Relaxed point defects in CaTiO3 (Pnma)

Each is one defect in a periodic cell, named by the atoms that it adds and removes. Nearby atoms may have rearranged, and its site needn't be the most stable one. Unless it was free, the lattice is the bulk crystal's, which may come from another functional.

One interstitial Be atom (BeCa16O48Ti16, charge +2), loosely relaxed in r2SCAN:
81
Lattice="0 0 10.7247 -5.4507 -7.6239 5.3623 5.4507 -7.6239 5.3623" pbc="T T T"
Ti -2.715 -3.816 2.712
Ca -0.271 -1.874 2.734
O 1.132 -3.493 3.731
O -1.634 -3.371 4.559
O -0.059 -5.773 4.808
Ti 0.22 -4.02 5.232
Ca 3.001 -5.757 5.341
Ti -5.425 -7.612 5.36
Ca -2.482 -5.698 5.466
O 0.012 -1.955 5.881
Be -1.376 -2.741 6.19
O 1.605 -7.31 6.442
O 1.627 -4.165 6.426
O -3.899 -7.302 6.517
O -1.131 -7.325 6.866
O 4.277 -7.326 6.898
O -1.082 -4.137 6.892
O -2.604 -9.538 7.602
O 2.773 -9.497 7.78
Ti -2.769 -7.677 8.043
Ti 2.714 -7.559 7.984
Ca -0.24 -9.527 8.087
Ca 0.19 -5.721 8.057
Ti -2.724 -3.839 8.11
Ca -0.076 -1.85 8.239
O -2.788 -5.697 8.415
O 2.606 -5.705 8.464
O 1.043 -7.816 9.108
O 1.099 -11.147 9.178
O -4.288 -7.971 9.191
O 1.148 -3.554 9.196
O -1.635 -11.186 9.58
O -1.626 -7.908 9.584
O 3.878 -7.843 9.609
O -1.584 -3.458 9.586
O -0.129 -13.352 10.317
Ca 2.196 -9.335 10.374
O -0.211 -5.69 10.387
Ti 0.026 -11.458 10.744
Ca -2.928 -9.533 10.718
Ti -0.082 -7.592 10.696
Ti 0.033 -3.799 10.748
Ti 5.417 -7.637 10.762
Ca -2.585 -5.738 10.753
Ca 2.981 -5.732 10.772
O -0.026 -9.525 11.073
O 0.098 -1.896 11.122
O 1.554 -7.366 11.797
O 1.58 -4.131 11.827
O 1.511 -11.758 11.881
O -3.877 -7.348 11.893
O 4.326 -7.236 12.248
O -1.166 -11.743 12.296
O -1.178 -7.334 12.281
O -1.13 -4.015 12.398
O 3.083 -9.616 12.587
O -2.687 -9.544 13.046
Ca 0.264 -5.757 13.222
Ca 0.221 -13.356 13.351
Ti -2.683 -11.454 13.416
Ca -0.244 -9.539 13.408
Ti 2.735 -7.659 13.357
Ti -2.705 -7.61 13.411
O 2.62 -5.767 13.748
O -2.781 -5.689 13.866
O 1.203 -11.065 14.526
O 1.24 -8.056 14.472
O -4.239 -7.877 14.6
O -1.519 -7.981 14.932
O 3.912 -7.981 14.883
O -1.535 -11.156 14.956
O 0.028 -13.323 15.68
Ca -2.924 -9.544 16.022
Ti 0.035 -11.457 16.085
Ca 2.55 -9.505 16.121
Ti -0.01 -7.707 16.088
O 0.138 -9.544 16.515
O 1.627 -11.713 17.258
O -1.122 -11.747 17.622
Ca 0.253 -13.332 18.743
Ti -2.66 -11.465 18.746
